Relaxed structures from a DFT study of Ga on P's site at the perfect screw dislocation in InP (F-43m)

They can include metastable forms and reference structures, such as a clean host or a free molecule. Learned potentials proposed many of the starting structures, and made any amorphous part.

The host after the guest has left (288 In and 288 P atoms), relaxed in r2SCAN:
576
Lattice="22.1075 -20.4519 2.0873 21.4886 20.4519 -2.0897 0 0 16.707" pbc="T T T"
In 31.321 10.642 -1.022
P 14.4 9.718 -0.795
P 28.896 9.847 -0.796
In 14.393 7.162 -0.704
P 26.492 6.429 -0.604
P 21.649 9.805 -0.569
In 16.806 10.589 -0.636
In 24.059 10.677 -0.612
P 16.806 13.146 -0.603
In 26.461 14.109 -0.638
P 19.252 6.375 -0.543
In 21.659 7.248 -0.522
P 24.051 13.236 -0.54
In 19.209 14.022 -0.51
In 19.282 3.822 -0.383
P 19.188 16.576 -0.347
In 21.586 17.462 -0.325
In 42.376 0.419 0.026
P 21.499 20.008 -0.025
In 6.023 0.498 0.106
In 31.256 0.555 0.18
P 26.751 -3.8 0.409
In 14.699 -3.075 0.412
P 5.918 3.037 0.416
In 37.412 3.748 0.449
In 29.164 -2.923 0.507
P 35.011 2.826 0.633
P 12.348 -4.048 0.738
In 8.327 3.849 0.678
In 12.285 -6.566 0.819
P 8.329 6.416 0.783
P 31.631 -7.218 0.859
In 32.553 7.228 0.921
P 10.75 9.776 1.019
P 32.551 9.791 1.03
In 10.747 7.211 1.131
P 9.838 -7.25 1.184
In 34.029 -6.374 1.235
P 33.994 -3.781 1.335
In 30.124 3.966 1.326
P 30.115 6.498 1.252
In 13.174 10.585 1.25
In 27.693 10.701 1.325
P 13.231 2.889 1.379
P 15.617 6.336 1.421
P 27.696 13.264 1.414
P 11.15 -0.614 1.519
In 18.027 7.201 1.53
In 25.283 7.282 1.489
P 18.02 9.759 1.468
P 25.28 9.84 1.464
In 20.428 10.632 1.521
In 15.582 13.999 1.469
P 4.944 -3.784 1.644
In 36.433 -3.033 1.635
In 7.342 -2.876 1.564
P 27.741 3.019 1.629
In 15.629 3.777 1.583
P 22.875 6.406 1.572
P 20.418 13.189 1.577
In 22.824 14.063 1.568
P 20.496 2.966 1.736
In 22.896 3.85 1.728
P 22.792 16.616 1.746
P 36.256 -0.487 1.974
In 13.459 0.381 2.002
In 27.703 0.456 1.974
P 18.201 -0.467 2.11
P 25.332 -0.417 2.06
In 20.593 0.421 2.059
In 38.694 0.386 2.087
In 2.386 0.457 2.082
P 7.238 -0.355 2.172
P 20.808 -17.485 2.404
In 23.209 -16.598 2.412
P 23.1 -3.837 2.389
In 18.283 -3.016 2.385
In 25.501 -2.952 2.445
P 15.884 -3.894 2.526
P 38.65 2.924 2.504
In 4.719 3.878 2.522
P 23.182 -14.043 2.564
In 18.328 -13.261 2.606
In 25.589 -13.174 2.644
In 20.734 -9.825 2.614
P 20.726 -7.267 2.558
In 23.132 -6.39 2.567
P 15.918 -14.138 2.711
P 18.326 -10.701 2.668
P 25.589 -10.614 2.671
P 28.004 -7.179 2.721
In 15.894 -6.449 2.665
P 30.462 -3.756 2.706
In 11.037 -3.02 2.697
In 27.997 -9.738 2.813
P 9.553 3.124 2.838
In 33.786 3.77 2.832
In 13.486 -9.858 2.886
P 13.489 -7.303 2.922
In 30.425 -6.329 2.906
P 33.784 6.34 2.953
In 9.486 0.589 3.088
In 31.282 0.587 3.128
In 31.33 10.669 3.156
P 35.286 -7.311 3.301
In 8.627 -6.332 3.317
P 11.985 6.346 3.271
P 31.351 3.122 3.385
In 11.989 3.774 3.392
In 28.904 7.294 3.385
P 14.383 9.76 3.386
P 28.907 9.853 3.392
P 8.664 -3.758 3.516
In 32.837 -3.019 3.522
In 14.394 7.197 3.476
In 16.798 10.605 3.54
In 26.459 14.098 3.533
P 19.244 6.356 3.635
P 26.496 6.439 3.573
P 21.647 9.794 3.607
In 24.056 10.667 3.565
P 16.79 13.164 3.572
P 24.051 13.225 3.635
P 37.681 -3.897 3.696
P 16.854 2.918 3.719
In 26.519 3.883 3.701
In 21.651 7.236 3.653
In 19.198 14.033 3.669
In 40.08 -3.017 3.837
In 3.704 -2.949 3.778
P 24.118 3.005 3.829
In 19.262 3.799 3.797
P 19.167 16.589 3.835
In 21.569 17.472 3.858
P 29.036 -0.355 4.048
P 39.999 -0.468 4.11
In 16.895 0.381 4.135
In 24.185 0.459 4.14
P 14.456 -0.489 4.248
P 3.535 -0.415 4.163
P 21.808 -0.442 4.159
In 35.258 0.381 4.219
In 42.391 0.42 4.162
In 5.908 0.456 4.248
P 21.463 20.019 4.164
P 24.426 -17.45 4.481
In 19.571 -16.65 4.515
P 19.498 -3.874 4.481
In 21.896 -2.988 4.459
In 19.52 -6.427 4.644
P 26.741 -3.783 4.581
In 14.634 -3.034 4.587
P 5.944 3.019 4.595
In 37.428 3.778 4.646
P 19.552 -14.092 4.678
P 26.802 -14.019 4.738
In 21.96 -13.212 4.659
P 21.955 -10.653 4.704
In 24.365 -9.778 4.746
P 17.116 -7.303 4.738
P 24.359 -7.219 4.674
In 29.139 -2.876 4.658
P 32.948 -0.614 4.698
In 14.711 -13.283 4.836
In 17.119 -9.859 4.771
In 26.769 -6.342 4.775
P 35.03 2.889 4.846
In 29.21 -13.169 4.925
P 14.714 -10.729 4.929
P 29.208 -10.613 4.918
P 12.193 -3.778 4.888
In 8.326 3.964 4.9
P 31.635 -7.249 5.038
In 12.23 -6.372 4.989
P 8.316 6.497 4.974
In 32.544 7.212 5.089
In 31.629 -9.808 5.153
P 10.752 9.791 5.199
P 32.547 9.778 5.199
In 10.755 7.228 5.306
P 9.833 -7.216 5.366
In 34.083 -6.566 5.402
P 30.127 6.417 5.439
P 34.145 -4.047 5.483
In 30.125 3.85 5.545
In 13.173 10.594 5.468
In 27.681 10.702 5.499
P 13.213 2.827 5.59
P 15.609 6.314 5.59
P 18.018 9.755 5.636
P 25.274 9.831 5.642
P 27.677 13.257 5.596
In 7.366 -2.923 5.715
P 22.87 6.406 5.748
In 18.019 7.193 5.703
In 25.278 7.273 5.668
In 20.427 10.63 5.694
P 20.423 13.19 5.746
In 15.581 13.991 5.665
In 22.831 14.068 5.74
P 4.953 -3.8 5.813
In 36.497 -3.076 5.81
P 27.716 3.038 5.807
In 15.614 3.748 5.768
P 20.498 2.965 5.908
In 22.898 3.852 5.899
P 22.806 16.624 5.911
In 9.461 0.551 6.04
In 27.823 0.499 6.114
P 18.195 -0.48 6.206
P 36.567 -0.536 6.176
P 25.421 -0.395 6.238
In 20.577 0.418 6.197
P 7.122 -0.416 6.299
In 38.899 0.4 6.268
In 2.369 0.456 6.295
In 13.355 0.344 6.435
In 18.267 -3.024 6.542
P 20.804 -17.488 6.574
In 23.204 -16.605 6.582
P 23.117 -3.826 6.577
In 25.518 -2.933 6.632
P 23.183 -14.049 6.738
P 20.734 -7.258 6.742
In 23.142 -6.382 6.748
P 15.872 -3.91 6.657
P 38.687 2.927 6.677
In 4.714 3.877 6.672
In 18.336 -13.248 6.786
In 25.59 -13.175 6.821
P 25.583 -10.619 6.846
In 20.74 -9.816 6.795
In 15.889 -6.464 6.824
P 30.41 -3.795 6.846
P 15.928 -14.115 6.903
P 18.332 -10.689 6.853
P 27.989 -7.204 6.891
In 13.479 -9.866 7.021
In 27.996 -9.763 6.985
P 13.476 -7.308 7.018
P 32.947 -0.613 6.96
P 9.543 2.986 6.968
In 33.741 3.779 7.033
In 30.404 -6.354 7.068
In 11.042 -3.129 7.13
P 33.767 6.346 7.134
In 31.321 10.642 7.332
In 32.839 -3.128 7.444
P 11.97 6.339 7.443
In 8.606 -6.353 7.509
In 11.941 3.773 7.543
In 28.895 7.295 7.531
P 35.276 -7.301 7.559
P 11.15 -0.613 7.611
P 31.343 2.989 7.609
In 14.393 7.163 7.65
P 14.4 9.718 7.559
P 28.896 9.847 7.558
P 8.613 -3.794 7.73
P 26.493 6.429 7.75
In 16.806 10.589 7.717
In 24.059 10.677 7.741
In 26.461 14.109 7.716
P 19.252 6.375 7.811
In 21.659 7.248 7.832
P 21.649 9.805 7.785
P 16.805 13.146 7.75
P 24.051 13.236 7.814
In 19.209 14.022 7.844
P 37.67 -3.907 7.919
In 3.72 -2.936 7.946
P 16.886 2.933 7.9
In 26.511 3.872 7.905
In 40.066 -3.023 8.034
P 24.107 3.003 8.006
In 19.282 3.822 7.97
P 19.188 16.576 8.007
In 21.586 17.462 8.028
In 35.151 0.344 8.139
P 3.622 -0.397 8.338
P 21.772 -0.435 8.324
P 28.921 -0.415 8.275
In 17.101 0.405 8.307
In 24.167 0.454 8.282
P 21.498 20.008 8.328
P 14.77 -0.534 8.4
P 39.993 -0.48 8.371
In 42.375 0.419 8.379
In 6.023 0.499 8.46
In 31.261 0.552 8.534
In 21.878 -2.982 8.63
P 24.418 -17.447 8.659
In 19.593 -16.633 8.694
P 19.477 -3.865 8.653
In 21.969 -13.208 8.833
In 19.507 -6.421 8.82
P 26.752 -3.8 8.762
In 14.699 -3.075 8.765
P 5.918 3.037 8.769
In 37.412 3.748 8.803
P 19.563 -14.081 8.854
P 26.805 -14.017 8.916
P 21.96 -10.652 8.881
In 17.105 -9.851 8.95
In 24.368 -9.781 8.924
P 17.099 -7.291 8.917
P 24.361 -7.224 8.853
In 29.164 -2.921 8.861
In 14.696 -13.261 9.017
In 26.771 -6.354 8.952
P 35.011 2.826 8.986
In 8.327 3.849 9.032
In 29.208 -13.145 9.135
P 14.688 -10.696 9.106
P 29.214 -10.591 9.107
P 12.348 -4.048 9.091
P 8.33 6.416 9.136
P 31.631 -7.216 9.212
In 12.285 -6.566 9.173
In 31.641 -9.785 9.334
In 32.554 7.227 9.275
P 10.75 9.777 9.372
P 32.551 9.79 9.384
P 9.838 -7.25 9.538
In 10.747 7.212 9.485
In 34.028 -6.369 9.589
P 30.115 6.495 9.606
In 13.173 10.587 9.604
P 33.99 -3.775 9.689
P 13.231 2.889 9.732
In 30.125 3.962 9.679
In 27.693 10.701 9.678
P 15.617 6.336 9.774
In 25.283 7.281 9.843
P 18.021 9.759 9.821
P 25.28 9.84 9.817
P 27.696 13.264 9.768
In 15.582 13.999 9.823
In 7.342 -2.876 9.918
P 11.15 -0.614 9.873
In 15.629 3.778 9.936
P 22.876 6.406 9.926
In 18.027 7.201 9.883
In 20.428 10.632 9.875
P 20.418 13.189 9.931
In 22.824 14.063 9.922
P 4.944 -3.784 9.997
In 36.431 -3.032 9.989
P 27.742 3.018 9.983
P 20.496 2.966 10.09
In 22.896 3.849 10.082
P 22.791 16.616 10.099
P 36.253 -0.486 10.328
In 27.707 0.455 10.328
P 25.335 -0.417 10.414
In 13.459 0.381 10.356
In 20.593 0.421 10.412
In 38.691 0.385 10.441
In 2.386 0.457 10.436
P 18.201 -0.467 10.464
P 7.238 -0.355 10.526
P 23.101 -3.837 10.742
In 18.283 -3.016 10.738
P 20.808 -17.486 10.758
In 23.208 -16.598 10.766
In 25.502 -2.952 10.799
P 23.182 -14.043 10.918
P 20.726 -7.267 10.912
In 23.133 -6.39 10.92
P 15.884 -3.895 10.879
P 38.649 2.923 10.857
In 4.719 3.878 10.875
In 18.328 -13.261 10.959
In 25.59 -13.174 10.997
P 18.326 -10.701 11.021
P 25.589 -10.614 11.024
In 20.734 -9.825 10.967
In 15.893 -6.45 11.019
P 15.918 -14.139 11.065
P 28.004 -7.179 11.075
P 30.462 -3.756 11.061
In 11.037 -3.02 11.051
In 13.486 -9.858 11.24
In 27.997 -9.738 11.167
P 9.553 3.124 11.192
In 33.786 3.768 11.185
P 13.489 -7.304 11.276
In 30.426 -6.33 11.259
P 33.783 6.338 11.306
In 9.485 0.589 11.442
In 31.285 0.584 11.488
In 31.33 10.668 11.51
P 11.985 6.346 11.624
P 35.285 -7.308 11.654
In 8.627 -6.332 11.671
P 31.351 3.12 11.74
In 11.989 3.774 11.745
In 28.905 7.293 11.738
P 14.383 9.76 11.739
P 28.907 9.852 11.746
In 14.394 7.197 11.829
P 8.664 -3.758 11.869
In 32.835 -3.019 11.881
P 26.496 6.438 11.926
In 16.798 10.605 11.893
In 24.055 10.667 11.919
P 16.79 13.164 11.925
In 26.459 14.098 11.886
P 37.68 -3.897 12.05
P 19.244 6.356 11.988
In 21.651 7.236 12.006
P 21.647 9.794 11.961
P 24.051 13.225 11.988
In 19.198 14.033 12.023
In 3.703 -2.949 12.132
P 16.854 2.918 12.072
In 26.519 3.882 12.054
In 40.079 -3.018 12.19
P 24.118 3.005 12.183
In 19.262 3.799 12.15
P 19.167 16.589 12.188
In 21.569 17.472 12.212
P 29.036 -0.357 12.404
P 39.998 -0.468 12.463
P 3.535 -0.415 12.516
P 21.808 -0.442 12.512
In 16.895 0.381 12.488
In 42.391 0.42 12.515
In 24.185 0.459 12.493
P 21.463 20.019 12.517
P 14.457 -0.489 12.602
In 35.256 0.381 12.576
In 5.907 0.456 12.601
P 24.426 -17.45 12.835
P 19.498 -3.874 12.835
In 21.896 -2.988 12.813
In 19.571 -16.65 12.869
P 26.741 -3.784 12.935
In 14.634 -3.034 12.941
P 5.944 3.019 12.948
P 19.552 -14.092 13.032
In 21.96 -13.212 13.012
P 24.359 -7.219 13.028
In 19.52 -6.427 12.998
In 29.14 -2.878 13.014
In 37.427 3.778 12.999
P 26.802 -14.019 13.092
P 21.955 -10.653 13.058
In 17.119 -9.859 13.124
In 24.365 -9.779 13.099
P 17.116 -7.303 13.091
In 26.769 -6.343 13.129
P 32.948 -0.614 13.061
In 14.711 -13.284 13.19
P 12.193 -3.778 13.241
P 35.029 2.889 13.2
In 29.21 -13.169 13.278
P 14.714 -10.729 13.282
P 29.208 -10.614 13.272
In 12.231 -6.372 13.342
In 8.326 3.964 13.254
P 8.316 6.497 13.327
P 31.635 -7.25 13.392
In 32.544 7.211 13.442
In 31.629 -9.808 13.506
P 10.752 9.79 13.552
P 32.547 9.777 13.553
P 9.833 -7.216 13.72
In 10.755 7.228 13.66
In 34.083 -6.566 13.756
P 34.145 -4.048 13.839
P 30.127 6.417 13.792
In 13.173 10.593 13.821
P 13.213 2.826 13.943
In 30.125 3.849 13.898
P 15.609 6.313 13.944
In 27.681 10.702 13.852
P 27.677 13.257 13.949
In 25.277 7.273 14.021
P 18.018 9.754 13.989
P 25.274 9.831 13.996
In 20.427 10.63 14.047
In 15.581 13.99 14.019
In 7.366 -2.923 14.068
In 15.614 3.748 14.122
P 22.87 6.406 14.102
In 18.019 7.193 14.057
P 20.423 13.19 14.099
In 22.831 14.068 14.093
P 4.953 -3.8 14.166
In 36.497 -3.077 14.164
P 27.716 3.038 14.16
P 20.498 2.965 14.262
In 22.898 3.852 14.253
P 22.806 16.624 14.264
In 9.461 0.551 14.393
P 36.568 -0.536 14.53
In 20.577 0.418 14.55
In 27.82 0.499 14.468
P 18.195 -0.48 14.559
P 25.42 -0.396 14.592
In 38.9 0.4 14.621
In 2.369 0.456 14.649
P 7.122 -0.416 14.653
In 13.355 0.343 14.788
P 20.804 -17.488 14.928
In 23.204 -16.605 14.936
P 23.116 -3.826 14.93
In 18.267 -3.025 14.896
P 15.871 -3.91 15.01
In 25.518 -2.934 14.985
P 38.686 2.927 15.03
In 4.714 3.877 15.026
P 23.183 -14.049 15.091
In 18.336 -13.248 15.139
In 20.74 -9.817 15.148
P 20.734 -7.259 15.096
In 23.141 -6.382 15.101
In 25.589 -13.176 15.175
P 18.332 -10.689 15.206
P 25.583 -10.619 15.199
P 27.988 -7.205 15.245
In 15.889 -6.465 15.177
P 30.412 -3.797 15.201
P 15.928 -14.116 15.257
In 27.995 -9.763 15.338
P 32.948 -0.614 15.322
P 9.543 2.986 15.321
In 13.479 -9.867 15.375
P 13.476 -7.309 15.371
In 30.403 -6.356 15.422
In 33.74 3.779 15.388
In 11.042 -3.129 15.483
P 33.767 6.346 15.488
In 32.84 -3.13 15.803
P 11.97 6.339 15.796
P 35.277 -7.303 15.912
In 8.606 -6.353 15.863
In 11.941 3.773 15.897
In 28.894 7.296 15.884
P 11.15 -0.613 15.964
P 31.341 2.991 15.964
P 8.613 -3.794 16.083
P 37.671 -3.908 16.273
In 3.72 -2.936 16.299
P 16.886 2.933 16.253
In 26.51 3.873 16.259
In 40.067 -3.023 16.388
P 24.107 3.003 16.36
In 35.154 0.344 16.495
P 28.918 -0.415 16.629
In 24.165 0.455 16.636
P 39.994 -0.479 16.724
P 3.622 -0.397 16.691
P 21.771 -0.435 16.678
In 17.101 0.405 16.661
P 14.77 -0.534 16.753
P 24.418 -17.447 17.012
In 19.592 -16.633 17.048
P 19.476 -3.865 17.007
In 21.878 -2.982 16.983
P 19.563 -14.081 17.208
In 21.969 -13.208 17.187
P 21.96 -10.652 17.235
P 24.361 -7.224 17.207
In 19.507 -6.421 17.173
P 26.805 -14.017 17.269
In 17.105 -9.851 17.303
In 24.368 -9.781 17.278
P 17.098 -7.291 17.271
In 26.771 -6.354 17.305
In 14.695 -13.261 17.371
In 29.207 -13.146 17.488
P 14.688 -10.696 17.46
P 29.213 -10.591 17.461
In 31.64 -9.786 17.688
